Relaxed structures: amorphous La62Si38 oxynitride with 46% N

A learned potential made each cell by melting and quenching, and DFT then relaxed it at 0 K.

A cell of the glass, with its volume free (La27N27O32Si16), relaxed in r2SCAN+rVV10:
102
Lattice="11.625 0 0 0 11.625 0 0 0 11.625" pbc="T T T"
O 2.498 2.712 0.11
N 7.665 8.914 0.098
O 1.094 6.834 0.24
La 4.477 9.66 0.212
N 2.822 11.28 0.241
O 6.347 11.196 0.393
Si 8.589 4.693 0.495
La 0.75 4.182 0.744
N 3.685 6.073 0.804
La 9.904 1.147 0.967
La 6.3 6.749 1.045
La 4.338 3.815 1.053
N 7.016 4.169 1.124
Si 2.361 6.98 1.322
O 2.557 8.588 1.643
N 9.706 5.133 1.732
O 0.166 11.082 1.651
O 7.662 1.584 1.827
O 0.023 2.375 1.943
La 2.129 1.129 2.094
La 10.839 7.249 2.18
N 5.81 8.579 2.327
La 7.58 10.239 2.284
Si 7.133 3.019 2.475
O 2.506 3.694 2.565
O 1.603 6.503 2.741
O 9.029 8.516 3.044
N 5.515 2.996 3.079
O 9.666 11.39 3.134
Si 11.229 10.939 3.192
Si 8.951 5.105 3.31
N 8.241 3.574 3.653
N 7.73 6.272 3.683
O 11.616 9.434 3.726
Si 5.487 8.254 3.944
O 0.372 0.429 4.133
La 10.666 2.795 4.079
N 3.514 1.1 4.223
N 10.374 5.373 4.241
La 2.218 8.572 4.195
Si 8.331 7.729 4.323
O 4.337 9.406 4.26
Si 4.764 2.263 4.445
La 2.352 4.844 4.428
O 6.982 8.719 4.732
N 4.847 6.867 4.775
La 6.44 4.714 5.152
O 0.992 3.195 5.367
O 4.157 3.592 5.354
N 5.919 1.671 5.575
Si 10.482 6.234 5.723
N 0.557 6.784 5.651
N 9.367 7.642 5.696
La 4.832 11.076 5.699
La 1.91 1.045 5.884
O 1.955 10.225 5.94
O 9.766 2.807 6.114
La 11.093 9.383 6.256
Si 4.594 7.175 6.456
O 2.93 7.454 6.622
La 7.888 1.367 6.711
O 5.174 8.581 7.035
Si 1.374 7.008 7.116
O 6.645 10.989 7.092
N 7.556 4.043 7.227
N 10.228 5.338 7.208
O 9.427 10.625 7.214
Si 9.254 3.903 7.3
O 5.073 5.908 7.386
La 7.57 8.955 7.56
La 0.554 3.76 7.719
La 4.793 2.806 7.803
O 2.423 2.415 7.897
N 0.615 8.201 8.032
N 4.163 0.059 8.081
O 1.715 5.748 8.119
La 2.702 9.656 8.211
Si 5.826 11.478 8.547
N 9.875 2.82 8.553
N 6.525 1.398 8.785
La 10.297 0.167 9.096
La 6.931 5.42 9.221
O 8.782 7.891 9.324
N 0.889 10.978 9.384
La 11.067 6.689 9.531
N 6.35 10.197 9.55
La 2.321 1.132 10.014
O 5.22 3.91 9.972
La 3.528 6.308 9.951
Si 10.376 3.209 10.128
N 11.522 4.471 10.13
O 5.586 6.914 10.338
O 2.985 8.555 10.271
O 11.24 1.839 10.647
Si 7.379 10.418 10.892
N 8.754 11.466 10.882
La 6.944 1.941 10.997
Si 8.721 7.812 10.992
N 9.056 3.313 11.21
N 8.314 6.139 11.2
La 1.047 9.684 11.419
O 10.29 8.052 11.512

A cell of the glass, with its volume free (La27N27O32Si16), relaxed in r2SCAN+rVV10:
102
Lattice="11.6206 0 0 0 11.6206 0 0 0 11.6206" pbc="T T T"
O 9.736 4.475 0.148
La 7.715 5.863 0.165
O 5.086 9.396 0.227
N 4.766 1.211 0.332
O 6.872 3.622 0.452
La 9.616 9.129 0.468
Si 0.866 3.134 0.866
N 2.527 10.318 0.924
O 2.267 2.124 0.964
O 5.42 6.189 1.047
N 11.188 7.481 1.282
N 1.223 4.677 1.376
Si 3.987 9.531 1.467
La 6.521 11.46 1.523
O 11.384 2.101 1.588
La 5.037 3.7 1.594
La 8.913 2.843 1.779
O 8.056 7.914 1.758
O 11.233 10.565 1.766
N 3.611 7.976 2.164
La 1.181 8.796 2.328
Si 4.793 6.803 2.433
O 8.127 4.783 2.73
N 4.644 10.569 2.653
La 3.109 0.641 2.823
O 5.398 1.851 3.045
N 8.489 0.72 3.146
La 10.171 6.192 3.102
O 4.323 5.456 3.23
Si 7.564 8.213 3.288
O 5.997 7.47 3.386
La 1.881 5.037 3.579
La 10.689 0.103 3.681
N 7.318 9.812 3.795
O 11.251 4.438 4.059
O 0.7 7.154 4.12
O 1.969 10.49 4.113
O 1.903 2.87 4.447
N 8.488 7.319 4.4
Si 7.833 11.358 4.443
La 4.623 9.284 4.585
Si 5.459 1.688 4.67
La 7.282 5.271 4.856
N 6.468 0.457 5.242
N 3.902 1.345 5.244
O 5.991 3.158 5.304
Si 1.206 7.65 5.589
O 2.858 7.698 5.585
O 0.359 0.142 5.742
Si 1.448 10.522 5.682
N 9.054 11.18 5.684
Si 2.842 2.576 5.781
La 11.301 3.128 5.929
N 8.949 4.055 6.098
N 0.534 9.121 6.104
La 8.12 8.814 6.211
N 3.581 3.973 6.479
O 0.857 6.403 6.645
N 5.774 8.862 6.7
O 2.715 10.551 6.724
Si 5.212 3.667 6.83
La 7.923 1.944 6.857
O 1.746 2.188 6.964
N 6.063 5.141 7.128
La 4.868 11.516 7.152
La 4.462 7.044 7.348
Si 9.23 4.824 7.59
O 10.251 1.786 7.66
La 10.513 11.157 7.666
N 5.529 2.319 7.829
N 8.547 6.458 7.834
N 10.912 4.59 8.05
Si 0.283 5.961 8.145
O 9.107 9.103 8.375
Si 7.07 5.516 8.492
La 1.524 8.737 8.452
La 2.383 3.352 8.844
N 8.125 4.115 8.847
N 11.155 7.273 8.905
Si 9.466 7.56 8.949
O 8.09 0.755 9.017
O 1.647 5.673 9.074
N 3.646 8.206 9.347
O 5.515 11.042 9.252
O 1.056 10.506 9.634
N 6.124 6.308 9.669
La 9.986 2.834 9.821
La 6.613 9.024 9.789
La 6.246 2.29 10.096
O 2.625 1.261 10.153
O 10.22 0.038 10.301
La 3.578 10.627 10.355
Si 8.581 0.182 10.49
N 8.911 7.487 10.536
La 3.985 6.358 10.729
O 0.532 3.025 10.843
N 3.906 3.638 10.815
N 7.807 10.53 11.225
Si 3.462 2.069 11.334
La 11.484 5.922 11.278
O 8.403 1.56 11.412
La 0.627 0.147 11.536

A cell of the glass, with its volume free (La27N27O32Si16), relaxed in r2SCAN+rVV10:
102
Lattice="11.5222 0 0 0 11.5222 0 0 0 11.5222" pbc="T T T"
Si 10.132 2.401 0.135
Si 2.985 1.32 0.228
N 7.466 9.449 0.234
O 2.56 2.955 0.284
La 0.413 8.64 0.271
La 4.722 10.055 0.562
Si 7.698 3.685 0.756
N 8.553 2.197 0.891
La 7.505 7.274 0.916
O 6.125 3.392 1.066
La 11.339 5.484 1.132
N 11.507 10.784 1.144
La 3.419 6.942 1.307
O 11.119 2.77 1.446
La 8.987 11.038 1.368
N 2.689 9.131 1.559
O 2.827 0.903 1.806
O 8.454 4.742 1.845
N 1.972 5.282 2.26
O 11.297 7.724 2.316
O 5.668 7.959 2.355
La 5.304 1.619 2.57
La 1.658 3.029 2.714
La 1.685 10.655 2.877
N 8.005 9.501 3.039
N 5.535 10.743 2.972
Si 6.342 9.243 3.211
O 8.315 6.841 3.269
La 9.48 2.574 3.384
Si 9.023 5.4 3.419
N 10.646 5.061 3.57
N 9.66 0.084 3.783
O 5.026 4.05 3.819
La 10.017 8.686 3.973
O 3.497 1.899 4.089
O 7.153 1.962 4.091
La 6 6.147 4.305
La 1.446 6.291 4.269
O 0.264 1.52 4.426
O 8.134 4.55 4.505
Si 3.923 3.337 4.781
O 6.144 8.684 4.837
O 1.165 8.895 4.805
La 7.495 11.313 4.801
O 3.824 6.841 4.951
Si 10.567 0.543 5.142
N 2.402 4.055 5.065
O 2.345 11.036 5.656
La 3.943 9.006 5.762
O 9.53 7.601 5.972
Si 1.091 9.986 6.048
N 9.595 1.722 6.068
La 1.804 1.887 6.144
N 11.151 10.812 6.142
La 7.118 3.207 6.179
N 4.624 3.036 6.286
O 6.345 5.633 6.599
O 1.458 6.359 6.851
N 7.799 10.471 6.947
La 3.581 5.242 7.012
La 10.757 5.963 6.996
La 7.589 8.205 7.007
O 11.443 3.694 7.123
Si 10.341 2.508 7.378
O 1.69 9.304 7.418
N 6.019 1.166 7.706
N 5.093 9.98 7.719
Si 4.73 2.298 7.821
Si 6.481 11.047 7.917
O 4.316 7.406 7.958
O 11.381 1.476 8.152
O 3.178 1.758 8.197
O 9.086 3.218 8.314
La 9.884 10.936 8.442
N 5.32 3.511 8.896
N 9.019 5.88 8.928
Si 4.868 8.711 8.89
La 2.652 10.953 8.92
La 6.456 5.756 9.088
La 2.003 7.268 9.068
O 11.228 7.278 9.063
O 2.578 4.793 9.203
N 8.999 8.788 9.308
N 6.412 8.204 9.428
N 7.223 10.997 9.499
La 1.117 2.996 9.659
Si 9.156 4.323 9.698
Si 9.716 7.293 9.696
O 0.28 10.33 9.933
N 3.634 9.104 10.004
Si 7.532 9.389 10.062
La 6.663 1.691 10.176
N 7.725 4.214 10.646
N 10.477 3.822 10.653
N 1.746 0.742 10.764
N 10.39 0.97 10.8
La 4.318 4.169 10.982
Si 0.23 0.01 11.132
N 4.608 1.015 11.335
O 1.631 6.694 11.337
O 9.807 7.084 11.335
O 5.321 6.171 11.411

A cell of the glass, with its volume free (La27N27O32Si16), relaxed in r2SCAN+rVV10:
102
Lattice="11.6885 0 0 0 11.6885 0 0 0 11.6885" pbc="T T T"
La 11.319 2.544 0.082
N 0.682 6.885 0.086
O 6.122 3.721 0.173
La 3.495 3.571 0.269
La 9.231 11.197 0.259
O 6.111 0.646 0.424
La 1.184 9.216 0.462
N 1.78 1.728 0.556
N 10.709 9.351 1.162
La 10.348 6.711 1.277
Si 4.059 6.804 1.326
Si 3.882 10.144 1.335
O 9.823 1.499 1.417
N 3.59 8.441 1.438
O 5.727 6.714 1.502
Si 2.452 0.96 1.941
La 7.119 8.825 1.913
N 2.45 10.913 1.932
Si 5.508 0.567 2.086
N 4.102 1.583 2.122
O 8.333 5.468 2.347
N 5.216 10.559 2.326
O 8.159 10.751 2.261
La 6.88 3.365 2.48
O 3.529 5.774 2.499
Si 10.859 9.244 2.855
O 9.519 8.175 3.205
N 6.559 1.203 3.253
N 11.009 5.141 3.319
O 1.763 1.485 3.363
La 9.011 0.796 3.511
N 0.6 8.497 3.496
Si 9.317 4.968 3.629
La 1.58 6.269 3.744
O 10.572 10.609 3.685
La 2.813 9.649 4.042
N 8.769 3.436 4.14
La 11.642 2.837 4.207
La 5.497 6.386 4.165
O 5.664 3.96 4.388
N 7.078 8.21 4.395
La 3.911 2.127 4.531
Si 8.72 7.841 4.638
O 2.014 3.781 4.812
O 8.869 6.114 4.842
La 6.466 10.685 4.75
O 3.597 7.388 4.935
O 4.353 11.573 5.187
O 10.746 0.972 5.393
La 11.39 10.216 5.799
N 8.151 0.213 5.901
O 1.925 10.449 5.914
N 9.503 8.414 6.029
La 7.272 3.829 6.146
O 1.568 5.841 6.22
Si 1.654 4.168 6.406
Si 9.566 0.865 6.519
O 6.057 5.943 6.533
N 0.039 3.69 6.612
La 10.879 6.53 6.598
O 9.217 2.421 6.98
O 6.069 9.802 7.028
La 3.707 6.266 7.228
N 3.032 3.869 7.327
La 3.791 10.807 7.272
La 7.372 7.81 7.391
O 0.635 8.434 7.465
O 5.486 2.637 7.64
Si 10.417 3.37 7.64
O 9.536 4.773 7.732
N 10.179 0.034 7.898
O 3.09 1.2 7.951
O 3.376 8.541 7.966
Si 3.861 2.66 8.213
La 7.544 11.241 8.21
Si 1.825 8.364 8.63
O 10.312 7.163 8.763
La 10.751 9.398 9.14
N 10.772 2.702 9.172
N 8.417 9.354 9.22
Si 10.261 1.041 9.341
N 2.061 6.786 9.288
O 5.638 0.08 9.584
N 6.475 7.333 9.737
N 1.6 9.672 9.694
La 11.057 5.337 9.788
O 8.634 1.046 9.901
N 4.023 2.7 9.919
La 6.331 2.328 10.043
La 2.138 0.444 10.202
La 4.331 8.289 10.348
Si 7.486 8.585 10.395
N 11.204 0.308 10.571
O 1.499 4.528 10.895
Si 1.97 6.144 10.899
Si 5.588 11.092 11.087
N 6.568 9.738 11.262
O 9.552 5.036 11.405
N 3.982 10.642 11.365
La 7.243 5.722 11.461
N 3.605 6.193 11.494
O 8.342 7.858 11.664

A cell of the glass, with its volume free (La27N27O32Si16), relaxed in r2SCAN+rVV10:
102
Lattice="11.5177 0 0 0 11.5177 0 0 0 11.5177" pbc="T T T"
La 2.045 8.931 0.155
N 6.43 0.026 0.425
O 4.28 7.557 0.541
Si 8.106 0.05 0.619
N 3.769 10.675 0.72
N 5.365 4.99 0.812
La 6.554 2.687 0.893
O 0.711 7.23 1.042
La 9.938 7.771 0.95
La 3.328 3.609 1.057
N 8.834 10.136 1.22
La 11.013 0.188 1.349
La 9.895 3.987 1.283
N 8.663 1.457 1.466
Si 4.636 6.324 1.605
La 5.787 9.338 1.635
O 0.823 4.24 1.783
O 3.154 5.814 2.101
O 1.504 1.858 2.301
O 7.94 3.906 2.389
N 1.05 9.882 2.427
O 4.71 2.506 2.633
La 2.919 0.009 2.792
O 5.544 7.026 2.791
Si 8.725 10.008 2.949
N 10.267 6.044 2.974
Si 0.886 3.167 3.084
La 1.181 6.432 3.18
N 8.682 8.33 3.196
O 10.833 2.827 3.434
O 7.313 10.755 3.368
O 4.49 10.022 3.547
La 7.273 5.496 3.725
N 10.099 10.834 3.654
La 8.555 1.647 3.784
Si 0.105 9.974 3.841
Si 9.727 7.283 4.048
Si 4.868 2.632 4.262
N 1.683 3.889 4.407
O 6.362 2.033 4.614
N 11.203 8.339 4.562
O 3.847 1.414 4.796
O 0.951 11.014 4.88
N 4.631 4.149 4.957
La 3.48 8.617 5.117
O 8.505 3.635 5.179
Si 3.017 4.662 5.284
N 2.948 6.357 5.347
N 8.814 6.545 5.313
La 5.77 11.298 5.288
La 10.586 4.5 5.545
O 5.622 8.815 6.129
N 8.103 11.155 6.056
La 8.089 8.716 6.224
La 10.41 0.092 6.276
La 1.946 1.558 6.258
Si 11.43 8.237 6.312
La 5.522 6.161 6.681
O 11.407 6.603 6.688
N 1.512 8.724 6.693
O 3.334 10.653 6.813
N 11.301 2.375 6.878
O 2.754 4.184 6.964
La 7.641 2.978 7.159
N 10.28 9.079 7.228
N 6.159 0.803 7.602
Si 2.006 10.036 7.596
Si 7.632 11.451 7.716
O 9.633 4.189 7.918
La 2.092 6.66 7.87
O 0.939 11.264 7.89
N 8.947 0.914 8.245
O 6.05 4.446 8.159
N 4.371 7.186 8.243
Si 10.954 3.181 8.396
O 7.609 7.225 8.375
O 2.624 2.201 8.506
La 4.989 9.576 8.502
N 7.57 9.925 8.537
Si 2.3 3.838 8.607
N 0.679 4.346 8.729
La 9.987 6.429 8.74
La 5.08 2.275 9.082
O 2.536 9.646 9.114
Si 7.655 8.51 9.448
La 10.37 10.212 9.38
O 0.575 7.274 9.695
Si 9.038 1.653 9.79
O 4.526 11.47 9.793
N 10.555 2.423 9.919
N 3.16 4.602 9.858
La 2.086 0.435 10.07
O 7.646 2.517 10.095
La 5.343 6.049 10.099
O 9.118 8.313 10.196
O 6.395 8.352 10.458
O 9.026 0.26 10.742
La 0.964 5.453 10.986
N 0.464 10.662 11.06
O 10.062 5.68 11.206
Si 4.825 0.225 11.419
N 4.364 1.891 11.384
